Relaxed structures: I222 Ag2BaSnS4(001) on Fd-3m C(100)

1 cell of Ag2BaSnS4(001) on 8 of C(100), with [010] along [001]; the film is strained by +4.0% and −0.5% in the plane and −1.8% along its normal. The learned potential PET-MAD placed the film on the substrate, for up to three pairs of terminations. DFT then relaxed up to 6 Å on each side of the interface, with the rest of the substrate held and the rest of the film rigid, and the same atoms of each slab alone.

The interface (12 Ag, 6 Ba, 128 C, 16 H, 24 S and 6 Sn atoms), relaxed in r2SCAN+rVV10:
192
Lattice="5.0329 5.0329 0 -5.0329 5.0329 0 0 0 51.2" pbc="T T F"
H -0.246 1.26 6.577
H -2.762 3.776 6.577
H -0.246 3.776 6.577
H 2.271 3.776 6.577
H -2.762 6.293 6.577
H -0.246 6.293 6.577
H 2.271 6.293 6.577
H -0.246 8.809 6.577
H 1.155 1.256 7.342
H -1.362 3.772 7.342
H 1.155 3.772 7.342
H 3.671 3.772 7.342
H -1.362 6.288 7.342
H 1.155 6.288 7.342
H 3.671 6.288 7.342
H 1.154 8.805 7.342
C 0.149 1.259 7.594
C -2.368 3.776 7.594
C 0.149 3.776 7.594
C 2.665 3.776 7.594
C -2.368 6.292 7.594
C 0.148 6.292 7.594
C 2.665 6.292 7.594
C 0.148 8.808 7.594
C -0.005 2.517 8.429
C 2.511 2.517 8.429
C -2.522 5.034 8.429
C -0.005 5.034 8.429
C 2.511 5.034 8.429
C 5.028 5.034 8.429
C -0.005 7.55 8.429
C 2.511 7.55 8.429
C -1.26 2.517 9.328
C 1.257 2.517 9.328
C -3.776 5.033 9.328
C -1.26 5.033 9.328
C 1.256 5.033 9.328
C 3.773 5.033 9.328
C -1.26 7.55 9.328
C 1.256 7.55 9.328
C -1.258 1.258 10.211
C 1.259 1.258 10.211
C -3.774 3.775 10.211
C -1.258 3.775 10.211
C 1.259 3.775 10.211
C 3.775 3.774 10.211
C -1.258 6.291 10.211
C 1.259 6.291 10.211
C 0 1.258 11.099
C -2.517 3.774 11.099
C 0 3.774 11.099
C 2.516 3.774 11.099
C -2.517 6.291 11.099
C 0 6.291 11.099
C 2.516 6.291 11.099
C 0 8.807 11.099
C 0 0 11.985
C -2.517 2.517 11.985
C 0 2.517 11.985
C 2.517 2.517 11.985
C -2.517 5.033 11.985
C 0 5.033 11.985
C 2.517 5.033 11.985
C 0 7.549 11.985
C -1.258 2.517 12.875
C 1.258 2.517 12.875
C -3.775 5.033 12.875
C -1.258 5.033 12.875
C 1.258 5.033 12.875
C 3.775 5.033 12.875
C -1.258 7.549 12.875
C 1.258 7.549 12.875
C -1.258 1.258 13.764
C 1.258 1.258 13.764
C -3.775 3.775 13.764
C -1.258 3.775 13.764
C 1.258 3.775 13.764
C 3.775 3.775 13.764
C -1.258 6.291 13.764
C 1.258 6.291 13.764
C 0 1.258 14.654
C -2.517 3.775 14.654
C 0 3.775 14.654
C 2.517 3.775 14.654
C -2.517 6.291 14.654
C 0 6.291 14.654
C 2.517 6.291 14.654
C 0 8.808 14.654
C 0 0 15.544
C -2.517 2.517 15.544
C 0 2.517 15.544
C 2.517 2.517 15.544
C -2.517 5.033 15.544
C 0 5.033 15.544
C 2.517 5.033 15.544
C 0 7.549 15.544
C -1.258 2.517 16.433
C 1.258 2.517 16.433
C -3.775 5.033 16.433
C -1.258 5.033 16.433
C 1.258 5.033 16.433
C 3.775 5.033 16.433
C -1.258 7.549 16.433
C 1.258 7.549 16.433
C -1.249 1.259 17.329
C 1.246 1.259 17.326
C -1.242 3.772 17.32
C 1.244 3.776 17.318
C -1.25 6.292 17.323
C 1.248 6.29 17.327
C -1.244 8.809 17.318
C 1.251 8.807 17.319
C 2.517 3.778 18.141
C -2.509 3.771 18.15
C -2.517 6.289 18.162
C 2.518 6.295 18.172
C -0.003 1.259 18.282
C 0 3.777 18.278
C -0.002 6.292 18.273
C 0.004 8.81 18.272
C -2.524 2.532 19.011
C 2.513 2.54 18.987
C -2.511 5.013 18.996
C 2.512 5.016 18.999
C -0.001 2.518 19.217
C -5.028 5.034 19.215
C 0.002 5.035 19.21
C -0.002 7.552 19.207
C 1.346 2.526 20.013
C -3.678 5.029 20.014
C -1.337 5.014 20.029
C 1.35 5.028 20.006
C 3.694 5.027 20.038
C -1.347 7.566 20.008
C 1.346 7.558 20.018
C -1.335 2.532 20.056
C -3.203 6.296 20.687
C -1.807 6.294 20.681
C 3.226 6.29 20.708
C -3.303 3.783 20.827
C -1.683 3.786 20.845
C 1.709 3.776 20.815
C 3.322 3.766 20.828
C 1.77 6.291 20.763
S 1.181 3.78 22.547
S 1.12 8.94 22.552
Ag 0.562 6.212 22.677
Sn -1.369 8.553 23.021
Ba -1.381 2.836 23.504
S -1.312 6.468 24.393
S 3.845 5.13 24.831
Ag -3.676 5.674 25.063
Ag 1.258 5.73 25.573
S 0.725 3.286 25.962
S 1.737 8.191 26.06
Sn -1.252 3.17 27.328
Ba -1.254 8.204 27.328
S -1.313 5.163 28.688
S 3.834 6.21 28.689
Ag -3.772 5.689 28.839
Ag 1.262 5.689 29.788
S 1.79 3.228 29.942
S 0.738 8.153 29.938
Ba -1.254 3.171 31.301
Sn -1.252 8.203 31.302
S 3.72 5.163 32.661
S -1.199 6.21 32.663
Ag 1.261 5.689 32.812
Ag -3.771 5.69 33.762
S 0.738 3.12 33.911
S 1.79 8.261 33.915
Sn -1.252 3.17 35.275
Ba -1.254 8.204 35.274
S -1.313 5.163 36.635
S 3.834 6.21 36.636
Ag -3.772 5.689 36.785
Ag 1.262 5.689 37.735
S 1.79 3.228 37.888
S 0.738 8.153 37.885
Ba -1.254 3.171 39.248
Sn -1.252 8.203 39.249
S 3.793 5.168 40.585
S -1.271 6.206 40.585
Ag 1.262 5.682 40.945
Ag -3.769 5.688 41.443
S 0.728 3.221 41.9
S 1.799 8.157 41.897
Ba -1.255 8.204 43.095
Sn -1.254 3.171 43.325
Ag -3.773 5.69 44.417
S -1.074 1.093 44.537
S -1.435 5.252 44.534

The strained slab of I222 Ag2BaSnS4(001) alone (12 Ag, 6 Ba, 24 S and 6 Sn atoms), relaxed in r2SCAN+rVV10:
48
Lattice="5.0329 5.0329 0 -5.0329 5.0329 0 0 0 35.84" pbc="T T F"
S 1.705 3.425 6.678
S 0.834 8.098 6.677
Ag 1.27 5.761 6.824
Sn -1.247 8.278 7.882
Ba -1.248 3.247 8.091
S 3.831 5.231 9.3
S -1.291 6.294 9.301
Ag 1.27 5.762 9.778
Ag -3.763 5.761 10.259
S 0.747 3.259 10.62
S 1.792 8.263 10.621
Sn -1.246 3.245 11.961
Ba -1.248 8.279 11.96
S -1.193 1.252 13.322
S -1.307 5.238 13.32
Ag -3.766 5.764 13.471
Ag 1.268 5.765 14.421
S 1.795 3.303 14.574
S 0.743 8.228 14.57
Ba -1.248 3.246 15.933
Sn -1.247 8.278 15.934
S 3.726 5.238 17.294
S -1.193 6.285 17.295
Ag 1.267 5.764 17.444
Ag -3.765 5.765 18.394
S 0.743 3.195 18.544
S -3.238 3.303 18.547
Sn -1.246 3.245 19.907
Ba -1.248 8.279 19.907
S -1.193 1.252 21.269
S -1.307 5.238 21.267
Ag -3.766 5.764 21.418
Ag 1.268 5.765 22.367
S 1.795 3.303 22.521
S 0.743 8.228 22.517
Ba -1.248 3.246 23.88
Sn -1.247 8.278 23.881
S 3.799 5.243 25.218
S -1.265 6.281 25.217
Ag 1.268 5.757 25.578
Ag -3.763 5.763 26.075
S 0.734 3.296 26.532
S 1.805 8.232 26.529
Ba -1.249 8.279 27.728
Sn -1.249 3.246 27.958
Ag -3.768 5.765 29.049
S -1.068 1.168 29.17
S -1.43 5.327 29.167
